Relaxed point defects in Sc7Ir8Na15O30 (C2/m)

Each is one defect in a periodic cell, named by the atoms that it adds and removes. Nearby atoms may have rearranged, and its site needn't be the most stable one. Unless it was free, the lattice is the bulk crystal's, which may come from another functional.

O in place of one Sc atom (Ir16Na30O61Sc13, charge -2, atomic moments summing to 1 μB), loosely relaxed in r2SCAN:
120
Lattice="0 9.3761 0 8.2007 4.6881 0.1001 4.0912 0 -17.3973" pbc="T T T"
Sc 12.266 4.683 -17.294
Sc 12.252 7.795 -17.281
Sc 12.252 10.947 -17.283
O 5.488 4.683 -17.131
O 5.455 1.555 -17.026
O 5.456 7.81 -17.024
Na 7.18 3.077 -16.501
Na 7.183 6.28 -16.499
Na 7.132 9.369 -16.459
O 8.938 4.682 -15.927
O 8.837 7.767 -15.897
O 8.837 10.972 -15.899
Ir 10.295 6.266 -15.637
Ir 10.294 12.475 -15.637
Sc 10.182 9.371 -15.482
O 11.634 4.682 -15.261
O 11.659 7.853 -15.246
O 11.659 10.888 -15.249
Na 5.133 4.683 -14.783
Na 5.115 1.589 -14.703
Na 5.117 7.772 -14.704
O 6.804 3.12 -14.219
O 6.805 6.242 -14.214
O 6.826 9.37 -14.151
Sc 8.173 4.68 -13.891
Ir 8.201 7.797 -13.875
Ir 8.202 10.942 -13.877
O 9.628 6.26 -13.662
O 9.63 12.479 -13.661
O 9.546 9.37 -13.492
Na 3.147 3.157 -12.925
Na 11.246 4.682 -12.922
Na 3.149 6.206 -12.933
O 4.892 4.679 -12.555
O 4.718 1.541 -12.423
O 4.723 7.818 -12.423
Ir 6.127 3.097 -12.166
Ir 6.127 6.262 -12.162
Sc 6.166 9.372 -12.083
O 7.498 4.678 -11.875
O 7.578 7.819 -11.881
O 7.58 10.92 -11.883
Na 9.1 6.204 -11.278
Na 9.101 12.527 -11.273
Na 9.413 9.372 -11.225
O 2.548 2.812 -10.807
O 2.561 6.551 -10.812
O 2.587 9.371 -10.744
Ir 4.066 1.498 -10.421
Ir 4.07 7.871 -10.422
O 5.554 2.845 -10.247
O 5.548 6.514 -10.238
O 5.576 9.372 -10.073
Na 6.909 4.689 -9.64
Na 7.254 7.825 -9.515
Na 7.26 10.928 -9.5
O 3.584 4.606 -9.284
O 8.854 6.265 -8.912
O 8.917 9.375 -8.871
O 8.871 12.463 -8.899
Sc 2.181 3.127 -8.818
Sc 2.23 6.215 -8.832
Sc 10.209 4.676 -8.632
O 3.479 1.539 -8.372
O 3.488 7.849 -8.377
Na 5.165 3.121 -7.967
Na 5.211 6.318 -7.929
O 3.539 4.785 -7.815
Na 5.14 9.391 -7.79
O 6.845 4.69 -7.267
O 6.794 10.972 -7.15
O 6.81 7.795 -7.146
Ir 8.241 6.265 -6.91
Sc 8.254 9.392 -6.871
Ir 8.237 12.487 -6.906
O 9.599 4.686 -6.566
O 9.618 7.818 -6.554
O 9.618 10.942 -6.554
Na 3.086 1.609 -6.087
Na 3.094 7.751 -6.095
Na 3.033 4.669 -5.845
O 4.759 9.376 -5.452
O 4.744 3.101 -5.404
O 4.75 6.271 -5.398
Sc 6.18 4.683 -5.269
Ir 6.154 7.81 -5.154
Ir 6.151 10.942 -5.156
O 7.564 6.265 -4.889
O 7.561 12.489 -4.882
O 7.522 9.378 -4.844
Na 9.226 4.687 -4.271
Na 9.203 7.764 -4.246
Na 9.204 10.99 -4.244
O 2.656 1.572 -3.664
O 2.721 4.687 -3.713
O 2.656 7.8 -3.662
Ir 4.088 3.112 -3.414
Ir 4.088 6.26 -3.412
Sc 4.088 9.372 -3.441
O 5.461 4.686 -3.177
O 5.492 7.804 -3.132
O 5.491 10.944 -3.134
Na 7.149 6.272 -2.588
Na 7.15 9.371 -2.562
Na 7.149 12.476 -2.585
O 0.596 3.164 -2.032
O 0.596 6.204 -2.033
O 0.635 9.374 -2.042
Ir 1.974 1.579 -1.673
Sc 2.054 4.683 -1.735
Ir 1.973 7.79 -1.672
O 3.431 3.083 -1.407
O 3.428 6.286 -1.405
O 3.339 9.372 -1.396
Na 5.128 4.685 -0.848
Na 5.079 7.785 -0.799
Na 5.08 10.962 -0.801
O 6.793 6.243 -0.301
O 6.793 12.499 -0.299
O 6.756 9.371 -0.153

O in place of one Sc atom (Ir16Na30O61Sc13, charge -4, atomic moments summing to 1 μB), loosely relaxed in r2SCAN:
120
Lattice="0 9.3761 0 8.2007 4.6881 0.1001 4.0912 0 -17.3973" pbc="T T T"
Sc 4.094 3.098 -17.382
Sc 12.275 10.941 -17.293
O 5.516 4.68 -17.118
O 5.482 1.566 -16.968
O 5.494 7.791 -17.027
Na 7.223 3.093 -16.52
Na 7.21 6.272 -16.511
Na 7.147 9.375 -16.448
O 8.954 4.686 -15.916
O 8.844 7.776 -15.901
O 8.838 10.958 -15.893
Ir 10.309 6.267 -15.639
Ir 10.3 12.468 -15.628
Sc 10.198 9.372 -15.485
O 11.641 4.676 -15.318
O 11.669 7.858 -15.245
O 11.673 10.884 -15.248
Na 5.144 4.679 -14.774
Na 5.109 1.582 -14.699
Na 5.112 7.774 -14.716
O 6.806 3.108 -14.243
O 6.804 6.247 -14.243
O 6.819 9.363 -14.141
Sc 8.149 4.674 -13.882
Ir 8.204 7.796 -13.879
Ir 8.201 10.933 -13.875
O 9.627 6.253 -13.669
O 9.618 12.479 -13.649
O 9.552 9.365 -13.493
Na 3.151 3.169 -12.909
Na 3.152 6.189 -12.913
Na 11.243 14.047 -12.947
O 4.876 4.678 -12.556
O 4.705 1.547 -12.416
O 4.709 7.806 -12.419
Ir 6.133 3.096 -12.169
Ir 6.133 6.26 -12.168
Sc 6.136 9.369 -12.059
O 7.507 4.677 -11.871
O 7.578 7.831 -11.884
O 7.578 10.902 -11.88
Na 9.097 6.206 -11.294
Na 9.097 12.523 -11.286
Na 9.374 9.364 -11.232
O 2.585 9.367 -10.777
O 10.696 7.545 -10.714
O 10.702 11.188 -10.719
Ir 4.048 1.53 -10.411
Ir 4.051 7.83 -10.412
O 5.596 2.869 -10.214
O 5.593 6.487 -10.208
O 5.535 9.367 -10.07
Na 6.909 4.685 -9.646
Na 7.259 7.815 -9.519
Na 7.261 10.931 -9.508
O 3.586 4.627 -9.278
Sc 2.232 6.218 -8.851
O 8.872 6.257 -8.901
O 8.905 9.373 -8.859
O 8.886 12.471 -8.887
Sc 2.194 3.128 -8.841
Sc 10.263 14.052 -8.678
O 3.495 7.832 -8.35
O 3.485 1.548 -8.347
Na 5.169 3.119 -7.981
Na 5.209 6.301 -7.945
O 3.53 4.759 -7.803
Na 5.139 9.385 -7.792
O 6.842 4.688 -7.27
O 6.8 7.795 -7.143
O 6.784 10.962 -7.147
Ir 8.235 6.264 -6.91
Sc 8.255 9.387 -6.874
Ir 8.228 12.482 -6.905
O 9.587 4.682 -6.584
O 9.605 7.819 -6.534
O 9.604 10.937 -6.534
Na 3.069 1.605 -6.088
Na 3.076 7.757 -6.091
Na 3.019 4.678 -5.843
O 4.716 3.092 -5.429
O 4.741 6.272 -5.407
O 4.737 9.368 -5.432
Sc 6.165 4.673 -5.272
Ir 6.142 7.81 -5.152
Ir 6.125 10.936 -5.158
O 7.551 6.262 -4.893
O 7.535 12.476 -4.889
O 7.504 9.38 -4.839
Na 9.19 4.673 -4.263
Na 9.189 7.771 -4.231
Na 9.18 10.975 -4.222
O 2.653 1.608 -3.654
O 2.727 4.71 -3.715
O 2.624 7.8 -3.683
Ir 4.1 3.145 -3.408
Ir 4.084 6.281 -3.414
Sc 4.026 9.384 -3.402
O 5.466 4.723 -3.192
O 5.483 7.825 -3.13
O 5.461 10.933 -3.137
Na 7.178 6.255 -2.592
Na 7.069 12.42 -2.588
Na 7.143 9.374 -2.549
O 0.577 3.208 -2.039
O 0.605 6.177 -2.029
O 8.641 13.857 -2.05
Sc 2.122 4.623 -1.713
Ir 1.943 7.778 -1.686
Ir 1.948 1.611 -1.638
O 3.671 3.308 -1.361
O 3.439 6.331 -1.41
O 3.313 9.368 -1.387
Na 5.23 4.759 -0.821
Na 5.103 7.802 -0.793
Na 5.074 10.994 -0.788
O 6.837 6.254 -0.295
O 6.826 12.495 -0.261
Sc 0.076 9.374 -0.12
O 6.764 9.375 -0.15

O in place of one Ir atom (Ir15Na30O61Sc14, charge -1, atomic moments summing to 1.9 μB), loosely relaxed in r2SCAN:
120
Lattice="0 9.3761 0 8.2007 4.6881 0.1001 4.0912 0 -17.3973" pbc="T T T"
Sc 4.091 3.105 -17.388
Sc 4.093 6.262 -17.382
Sc 12.275 4.695 -17.275
O 5.514 4.687 -17.159
O 5.469 1.562 -17.033
O 5.472 7.814 -17.022
Na 7.225 3.095 -16.557
Na 7.187 6.251 -16.491
Na 7.107 9.396 -16.431
O 8.944 4.699 -15.912
O 8.787 7.789 -15.828
O 8.823 10.956 -15.821
Ir 10.265 6.279 -15.639
Ir 10.266 12.48 -15.618
Sc 10.227 9.37 -15.535
O 11.604 4.699 -15.27
O 11.652 7.865 -15.265
O 11.654 10.888 -15.256
Na 5.154 4.598 -14.718
Na 5.085 7.807 -14.687
Na 5.101 1.714 -14.537
O 6.898 3.068 -14.359
O 6.768 6.279 -14.209
O 6.779 9.387 -14.112
Sc 8.095 4.627 -13.79
Ir 8.153 7.804 -13.839
Ir 8.134 10.968 -13.826
O 9.56 6.255 -13.695
O 9.579 12.485 -13.636
O 9.472 9.366 -13.535
Na 11.145 7.624 -12.973
Na 11.129 11.055 -12.948
Na 11.199 13.977 -12.943
O 4.724 5.246 -12.608
O 4.855 3.775 -12.503
O 4.779 7.808 -12.36
O 4.535 1.345 -12.326
Ir 6.278 6.347 -12.173
Sc 6.131 9.517 -12.078
O 7.728 4.87 -11.85
O 7.676 10.849 -11.871
O 7.653 7.847 -11.802
Na 9.123 12.492 -11.259
Na 9.305 6.29 -11.235
Na 9.269 9.358 -11.218
O 2.717 6.189 -10.755
O 2.687 3.108 -10.731
O 2.745 9.342 -10.683
Sc 4.257 4.508 -10.624
Ir 4.09 1.548 -10.366
Ir 4.096 7.761 -10.385
O 5.582 6.273 -10.239
O 5.452 9.355 -10.054
O 5.447 3 -9.927
Na 7.189 4.598 -9.635
Na 7.175 10.993 -9.551
Na 7.2 7.779 -9.503
O 8.886 6.23 -8.941
O 8.891 12.466 -8.946
Sc 2.141 6.217 -8.759
O 8.863 9.351 -8.848
Sc 2.109 3.105 -8.695
Sc 2.049 9.339 -8.676
O 3.513 4.661 -8.462
O 3.47 1.531 -8.33
O 3.479 7.788 -8.331
Na 5.198 6.24 -7.871
Na 5.134 9.36 -7.766
Na 5.167 3.08 -7.738
O 6.919 4.679 -7.214
O 6.827 7.753 -7.159
O 6.828 10.961 -7.151
Ir 8.287 6.256 -6.91
Ir 8.284 12.464 -6.913
Sc 8.21 9.374 -6.846
O 9.66 10.884 -6.566
O 9.633 4.669 -6.54
O 9.665 7.839 -6.548
Na 3.126 4.684 -6.068
Na 3.102 1.583 -6.025
Na 3.106 7.749 -6.04
O 4.772 6.248 -5.451
O 4.774 3.105 -5.439
O 4.787 9.363 -5.434
Sc 6.198 4.685 -5.199
Ir 6.175 7.794 -5.16
Ir 6.175 10.932 -5.153
O 7.606 6.26 -4.906
O 7.601 12.471 -4.909
O 7.528 9.361 -4.818
Na 1.047 3.091 -4.351
Na 1.04 6.263 -4.361
Na 1.041 9.361 -4.334
O 2.757 4.682 -3.794
O 2.681 1.57 -3.675
O 2.676 7.787 -3.669
Ir 4.108 3.112 -3.439
Ir 4.108 6.251 -3.44
Sc 4.099 9.367 -3.41
O 5.492 4.682 -3.169
O 5.51 7.797 -3.144
O 5.508 10.942 -3.138
Na 7.183 6.285 -2.57
Na 7.178 12.458 -2.562
Na 7.162 9.368 -2.544
O 0.625 3.165 -2.046
O 0.619 6.204 -2.043
O 0.656 9.369 -2.023
Sc 2.085 4.687 -1.777
Ir 1.997 1.581 -1.678
Ir 1.996 7.785 -1.672
O 3.46 3.084 -1.442
O 3.46 6.283 -1.434
O 3.361 9.371 -1.382
Na 5.152 4.692 -0.836
Na 5.083 7.779 -0.781
Na 5.096 10.966 -0.781
O 6.812 6.253 -0.296
O 6.804 12.498 -0.265
O 6.758 9.374 -0.154

O in place of one Ir atom (Ir15Na30O61Sc14, charge -3), loosely relaxed in r2SCAN:
120
Lattice="0 9.3761 0 8.2007 4.6881 0.1001 4.0912 0 -17.3973" pbc="T T T"
Sc 12.237 4.714 -17.259
Sc 12.243 7.819 -17.266
Sc 12.244 10.965 -17.265
O 5.493 4.712 -17.175
O 5.447 1.577 -17.078
O 5.455 7.832 -17.049
Na 7.202 3.116 -16.576
Na 7.182 6.266 -16.456
Na 7.095 9.422 -16.427
O 8.966 4.717 -15.959
O 8.823 7.789 -15.936
O 8.829 11.004 -15.92
Ir 10.285 6.282 -15.677
Ir 10.281 12.507 -15.656
Sc 10.146 9.4 -15.469
O 11.632 4.709 -15.261
O 11.644 7.89 -15.276
O 11.655 10.904 -15.264
Na 5.143 4.616 -14.686
Na 5.109 7.806 -14.658
Na 5.142 1.788 -14.464
O 6.903 3.145 -14.427
O 6.8 6.317 -14.179
O 6.813 9.401 -14.135
Ir 8.216 7.83 -13.89
Ir 8.181 10.982 -13.863
Sc 8.07 4.629 -13.776
O 9.589 6.25 -13.75
O 9.619 12.503 -13.689
O 9.571 9.384 -13.479
Na 11.122 7.615 -12.967
Na 11.209 13.971 -12.952
Na 11.128 11.043 -12.925
O 4.667 5.188 -12.585
O 4.83 3.688 -12.505
O 4.54 1.294 -12.334
O 4.778 7.769 -12.332
Ir 6.245 6.293 -12.132
Sc 6.169 9.527 -12.095
O 7.656 7.807 -11.879
O 7.766 4.84 -11.823
O 7.692 10.814 -11.834
Na 9.296 6.28 -11.252
Na 9.115 12.457 -11.274
Na 9.264 9.335 -11.227
O 2.663 3.088 -10.708
O 2.702 6.166 -10.733
O 2.708 9.293 -10.737
Sc 4.3 4.439 -10.633
Ir 4.09 7.728 -10.373
Ir 4.078 1.516 -10.339
O 5.544 6.226 -10.151
O 5.447 9.322 -10.05
O 5.471 3.007 -9.862
Na 7.205 4.585 -9.62
Na 7.202 7.742 -9.555
Na 7.178 10.989 -9.578
O 8.908 6.211 -8.901
O 8.916 12.463 -8.894
Sc 2.163 6.207 -8.766
O 8.864 9.335 -8.829
Sc 2.144 3.081 -8.69
Sc 2.145 9.339 -8.738
O 3.494 4.647 -8.398
O 3.502 7.769 -8.289
O 3.487 1.53 -8.239
Na 5.206 6.219 -7.875
Na 5.161 9.356 -7.764
Na 5.173 3.066 -7.72
O 6.916 4.672 -7.214
O 6.826 7.75 -7.136
O 6.829 10.941 -7.114
Ir 8.291 6.246 -6.898
Sc 8.231 9.361 -6.864
Ir 8.285 12.456 -6.897
O 9.625 4.659 -6.56
O 9.657 7.828 -6.52
O 9.655 10.88 -6.541
Na 3.127 4.681 -6.062
Na 3.092 1.577 -6.018
Na 3.098 7.752 -6.046
O 4.783 3.11 -5.425
O 4.772 6.247 -5.441
O 4.786 9.358 -5.424
Sc 6.223 4.692 -5.22
Ir 6.173 7.798 -5.15
Ir 6.172 10.926 -5.136
O 7.606 6.264 -4.876
O 7.589 12.471 -4.873
O 7.524 9.359 -4.81
Na 1.03 6.269 -4.36
Na 1.04 3.103 -4.345
Na 1.041 9.367 -4.349
O 2.746 4.695 -3.791
O 2.678 1.578 -3.699
O 2.668 7.799 -3.683
Ir 4.1 3.13 -3.443
Ir 4.097 6.257 -3.44
Sc 4.083 9.378 -3.403
O 5.479 4.695 -3.181
O 5.499 7.808 -3.135
O 5.492 10.953 -3.123
Na 7.183 6.296 -2.578
Na 7.169 12.479 -2.567
Na 7.151 9.384 -2.534
O 0.619 3.178 -2.056
O 0.605 6.225 -2.058
O 0.649 9.38 -2.03
Sc 2.049 4.71 -1.761
Ir 1.983 1.589 -1.694
Ir 1.982 7.801 -1.679
O 3.437 3.105 -1.459
O 3.447 6.294 -1.44
O 3.354 9.381 -1.388
Na 5.128 4.708 -0.862
Na 5.078 7.799 -0.789
Na 5.082 10.975 -0.791
O 6.798 6.27 -0.352
O 6.787 12.52 -0.323
O 6.758 9.396 -0.181

O in place of one Ir atom (Ir15Na30O61Sc14, charge -5), loosely relaxed in r2SCAN:
120
Lattice="0 9.3761 0 8.2007 4.6881 0.1001 4.0912 0 -17.3973" pbc="T T T"
Sc 12.23 4.661 -17.269
Sc 12.259 7.785 -17.295
Sc 12.259 10.924 -17.288
O 5.488 4.668 -17.149
O 5.436 1.529 -17.027
O 5.438 7.799 -17.013
Na 7.172 3.066 -16.527
Na 7.175 6.249 -16.515
Na 7.118 9.35 -16.484
O 8.942 4.641 -15.962
O 8.854 7.732 -16.01
O 8.835 10.943 -15.965
Ir 10.292 6.229 -15.69
Ir 10.294 12.442 -15.666
Sc 10.159 9.335 -15.492
O 11.636 7.831 -15.28
O 11.657 10.854 -15.262
O 11.616 4.646 -15.247
Na 5.116 1.539 -14.757
Na 5.098 4.642 -14.758
Na 5.125 7.789 -14.677
O 6.752 3.062 -14.317
O 6.801 6.241 -14.314
O 6.837 9.367 -14.21
Ir 8.189 7.814 -13.991
Sc 8.107 4.58 -13.886
Ir 8.181 10.927 -13.932
O 9.594 6.226 -13.778
O 9.635 12.459 -13.705
O 9.523 9.373 -13.53
Na 3.074 0.075 -12.908
Na 3.081 6.235 -12.949
Na 3.125 2.987 -12.805
O 4.806 1.561 -12.601
O 4.888 4.698 -12.537
O 4.79 7.731 -12.438
Ir 6.17 3.092 -12.187
Ir 6.236 6.245 -12.228
O 7.531 7.887 -12.057
O 7.569 10.935 -11.953
O 7.593 4.644 -11.895
Sc 5.985 9.444 -11.947
Na 8.962 6.332 -11.715
Na 9.128 9.449 -11.242
Na 9.163 12.42 -11.206
O 2.745 3.793 -10.855
O 2.743 8.87 -10.84
O 2.792 6.322 -10.71
Sc 4.328 4.733 -10.444
Ir 4.262 7.731 -10.375
O 5.783 3.262 -10.176
O 5.865 6.294 -10.197
O 10.189 6.313 -10.212
O 5.784 9.211 -10.014
Na 7.395 4.735 -9.485
Na 7.374 7.759 -9.458
Na 7.14 10.991 -9.463
Sc 2.237 0.209 -9.002
Sc 2.23 3.017 -9.011
O 8.883 9.43 -8.824
O 8.934 12.508 -8.844
Sc 2.2 6.294 -8.747
O 8.763 6.279 -8.49
O 3.644 4.767 -8.4
O 3.591 7.818 -8.361
O 3.479 1.625 -8.126
Na 5.188 3.065 -7.931
Na 5.29 6.325 -7.878
Na 5.12 9.464 -7.861
O 6.876 4.656 -7.172
O 6.806 10.96 -7.08
O 6.796 7.81 -6.978
Sc 8.288 9.369 -6.887
Ir 8.282 12.475 -6.863
Ir 8.199 6.25 -6.636
O 9.578 4.67 -6.488
O 9.697 10.919 -6.524
O 9.559 7.849 -6.384
Na 3.099 7.854 -6.165
Na 3.132 4.645 -6.144
Na 2.999 1.628 -6.037
O 4.757 9.415 -5.466
O 4.75 3.157 -5.355
O 4.736 6.296 -5.359
Sc 6.245 4.75 -5.217
Ir 6.142 10.98 -5.121
Ir 6.121 7.851 -5.039
O 7.49 9.42 -4.787
O 7.568 12.5 -4.815
O 7.487 6.321 -4.584
Na 1.036 6.292 -4.389
Na 1.02 0.009 -4.33
Na 9.187 7.797 -4.205
O 2.727 4.688 -3.8
O 2.653 1.561 -3.633
O 2.661 7.805 -3.632
Sc 4.131 9.377 -3.488
Ir 4.069 3.12 -3.403
Ir 4.071 6.251 -3.394
O 5.43 4.675 -3.131
O 5.474 10.959 -3.069
O 5.451 7.804 -3.016
Na 7.154 12.47 -2.586
Na 7.113 6.258 -2.482
Na 7.147 9.379 -2.545
O 0.6 3.171 -2.027
O 0.607 6.188 -2.042
O 0.633 9.356 -2.014
Sc 2.078 4.674 -1.791
Ir 1.964 1.569 -1.664
Ir 1.97 7.78 -1.659
O 3.416 3.072 -1.381
O 3.42 6.267 -1.379
O 3.318 9.369 -1.393
Na 5.112 4.659 -0.852
Na 5.065 7.79 -0.814
Na 5.071 10.934 -0.819
O 6.796 6.225 -0.331
O 6.791 12.473 -0.333
O 6.769 9.358 -0.182

O in place of one Ir atom (Ir15Na30O61Sc14, charge -2, atomic moments summing to 1 μB), loosely relaxed in r2SCAN:
120
Lattice="0 9.3761 0 8.2007 4.6881 0.1001 4.0912 0 -17.3973" pbc="T T T"
Sc 12.264 4.703 -17.274
Sc 12.28 7.802 -17.29
Sc 12.279 10.957 -17.279
O 5.508 4.697 -17.164
O 5.464 1.568 -17.049
O 5.467 7.822 -17.033
Na 7.216 3.109 -16.551
Na 7.188 6.266 -16.463
Na 7.103 9.4 -16.423
O 8.948 4.705 -15.926
O 8.812 7.795 -15.905
O 8.823 10.968 -15.846
Ir 10.276 6.282 -15.668
Ir 10.267 12.487 -15.632
Sc 10.207 9.37 -15.527
O 11.61 4.698 -15.275
O 11.654 7.875 -15.28
O 11.656 10.895 -15.266
Na 5.153 4.612 -14.706
Na 5.096 7.809 -14.672
Na 5.109 1.75 -14.505
O 6.905 3.096 -14.368
O 6.784 6.308 -14.186
O 6.791 9.407 -14.117
Ir 8.191 7.838 -13.881
Sc 8.079 4.658 -13.763
Ir 8.147 10.985 -13.832
O 9.573 6.261 -13.73
O 9.586 12.503 -13.655
O 9.507 9.411 -13.534
Na 11.136 7.618 -12.969
Na 11.129 11.059 -12.935
Na 11.198 13.973 -12.947
O 4.686 5.204 -12.605
O 4.856 3.725 -12.528
O 4.537 1.316 -12.35
O 4.771 7.779 -12.345
Ir 6.251 6.306 -12.139
Sc 6.116 9.513 -12.075
O 7.647 7.822 -11.859
O 7.676 10.843 -11.872
O 7.737 4.849 -11.823
Na 9.121 12.479 -11.252
Na 9.3 6.288 -11.249
Na 9.263 9.347 -11.232
O 2.673 3.104 -10.729
O 2.705 6.178 -10.747
O 2.707 9.304 -10.721
Sc 4.293 4.457 -10.63
Ir 4.074 1.532 -10.35
Ir 4.082 7.746 -10.374
O 5.554 6.255 -10.184
O 5.447 9.335 -10.047
O 5.478 3.015 -9.898
Na 7.202 4.594 -9.601
Na 7.175 10.993 -9.555
Na 7.204 7.758 -9.539
O 8.901 6.223 -8.924
O 8.907 12.466 -8.912
Sc 2.154 6.209 -8.764
O 8.862 9.344 -8.845
Sc 2.138 3.092 -8.698
Sc 2.111 9.348 -8.714
O 3.507 4.654 -8.43
O 3.479 1.535 -8.262
O 3.492 7.778 -8.309
Na 5.199 6.231 -7.872
Na 5.151 9.358 -7.763
Na 5.17 3.067 -7.731
O 6.918 4.675 -7.204
O 6.828 7.752 -7.15
O 6.828 10.948 -7.127
Ir 8.29 6.252 -6.903
Sc 8.224 9.366 -6.862
Ir 8.284 12.458 -6.897
O 9.63 4.662 -6.554
O 9.661 10.88 -6.554
O 9.661 7.835 -6.538
Na 3.129 4.679 -6.07
Na 3.094 1.582 -6.018
Na 3.101 7.751 -6.043
O 4.775 3.106 -5.424
O 4.771 6.246 -5.442
O 4.788 9.361 -5.428
Sc 6.209 4.685 -5.206
Ir 6.175 7.791 -5.156
Ir 6.173 10.932 -5.139
O 7.605 6.259 -4.892
O 7.595 12.472 -4.883
O 7.526 9.36 -4.818
Na 1.044 3.098 -4.356
Na 1.035 6.264 -4.366
Na 1.043 9.363 -4.348
O 2.754 4.688 -3.794
O 2.679 1.573 -3.681
O 2.672 7.794 -3.673
Ir 4.104 3.117 -3.435
Ir 4.104 6.256 -3.438
Sc 4.097 9.372 -3.411
O 5.483 4.688 -3.169
O 5.506 7.802 -3.138
O 5.5 10.947 -3.124
Na 7.184 6.29 -2.582
Na 7.171 12.47 -2.562
Na 7.158 9.378 -2.547
O 0.624 3.173 -2.055
O 0.615 6.213 -2.051
O 0.654 9.374 -2.031
Sc 2.075 4.698 -1.773
Ir 1.991 1.585 -1.686
Ir 1.991 7.791 -1.677
O 3.448 3.093 -1.44
O 3.454 6.287 -1.431
O 3.355 9.376 -1.385
Na 5.143 4.696 -0.841
Na 5.082 7.784 -0.792
Na 5.083 10.969 -0.781
O 6.813 6.258 -0.33
O 6.799 12.506 -0.287
O 6.761 9.384 -0.17

O in place of one Ir atom (Ir15Na30O61Sc14, charge -4, atomic moments summing to 0.9 μB), loosely relaxed in r2SCAN:
120
Lattice="0 9.3761 0 8.2007 4.6881 0.1001 4.0912 0 -17.3973" pbc="T T T"
Sc 12.247 4.683 -17.281
Sc 12.256 7.806 -17.291
Sc 12.259 10.945 -17.289
O 5.495 4.687 -17.156
O 5.451 1.556 -17.036
O 5.452 7.816 -17.028
Na 7.186 3.11 -16.502
Na 7.183 6.266 -16.5
Na 7.133 9.364 -16.468
O 8.846 7.766 -15.963
O 8.938 4.684 -15.932
O 8.833 10.971 -15.938
Ir 10.295 6.262 -15.658
Ir 10.289 12.478 -15.657
Sc 10.165 9.362 -15.482
O 11.62 4.677 -15.256
O 11.651 7.863 -15.274
O 11.657 10.887 -15.266
Na 5.145 1.571 -14.775
Na 5.11 4.676 -14.743
Na 5.11 7.814 -14.68
O 6.774 3.11 -14.261
O 6.791 6.273 -14.253
O 6.838 9.367 -14.172
Ir 8.198 7.824 -13.93
Ir 8.176 10.945 -13.917
Sc 8.133 4.669 -13.825
O 9.614 6.259 -13.7
O 9.608 12.494 -13.703
O 9.529 9.393 -13.514
Na 3.058 0.154 -12.876
Na 11.242 10.997 -12.871
Na 3.103 3.012 -12.842
O 4.83 1.593 -12.638
O 4.838 4.722 -12.522
O 4.742 7.769 -12.424
Ir 6.148 3.128 -12.172
Ir 6.194 6.278 -12.186
O 7.542 7.862 -11.981
Sc 5.974 9.46 -11.97
O 7.522 10.952 -11.941
O 7.579 4.718 -11.835
Na 9.103 6.406 -11.349
Na 9.087 9.508 -11.236
Na 9.021 12.398 -11.2
O 2.578 3.69 -10.801
O 10.749 13.495 -10.755
O 2.758 6.274 -10.712
Sc 4.246 4.668 -10.482
O 2.73 1.442 -10.427
Ir 4.166 7.775 -10.389
O 5.709 3.264 -10.155
O 5.692 6.318 -10.173
O 5.696 9.212 -10.028
Na 7.308 4.712 -9.483
Na 7.285 7.778 -9.467
Na 7.071 10.973 -9.444
Sc 2.3 0.131 -8.915
Sc 2.296 2.955 -8.938
O 8.91 12.495 -8.852
O 8.851 6.268 -8.776
O 8.835 9.428 -8.833
Sc 2.13 6.246 -8.746
O 3.579 4.694 -8.412
O 3.548 7.795 -8.36
O 3.462 1.575 -7.995
Na 5.177 3.033 -7.896
Na 5.232 6.28 -7.868
Na 5.13 9.424 -7.817
O 6.876 4.651 -7.212
O 6.799 7.779 -7.064
O 6.809 10.939 -7.073
Sc 8.27 9.336 -6.9
Ir 8.273 12.459 -6.878
Ir 8.246 6.25 -6.828
O 9.587 4.66 -6.582
O 9.601 7.828 -6.492
O 9.681 10.9 -6.535
Na 3.129 4.62 -6.136
Na 3.097 7.815 -6.136
Na 3.01 1.611 -5.943
O 4.775 3.123 -5.364
O 4.758 6.256 -5.398
O 4.782 9.364 -5.427
Sc 6.241 4.694 -5.246
Ir 6.161 7.805 -5.1
Ir 6.158 10.938 -5.112
O 7.574 6.262 -4.776
O 7.515 9.376 -4.804
O 7.58 12.476 -4.829
Na 1.035 6.266 -4.39
Na 1.028 9.366 -4.368
Na 9.205 7.796 -4.25
O 2.74 4.682 -3.802
O 2.667 7.798 -3.659
O 2.667 1.566 -3.643
Ir 4.09 3.122 -3.404
Ir 4.086 6.245 -3.419
Sc 4.122 9.366 -3.445
O 5.462 4.683 -3.156
O 5.485 7.793 -3.068
O 5.485 10.948 -3.07
Na 7.157 6.266 -2.565
Na 7.154 9.379 -2.553
Na 7.162 12.471 -2.585
O 0.612 6.199 -2.051
O 0.609 3.17 -2.043
O 0.641 9.368 -2.029
Sc 2.076 4.684 -1.786
Ir 1.976 1.576 -1.669
Ir 1.979 7.788 -1.674
O 3.426 3.086 -1.391
O 3.434 6.279 -1.405
O 3.338 9.371 -1.392
Na 5.129 4.684 -0.848
Na 5.081 7.787 -0.811
Na 5.079 10.96 -0.801
O 6.798 6.246 -0.323
O 6.8 12.499 -0.327
O 6.768 9.376 -0.179
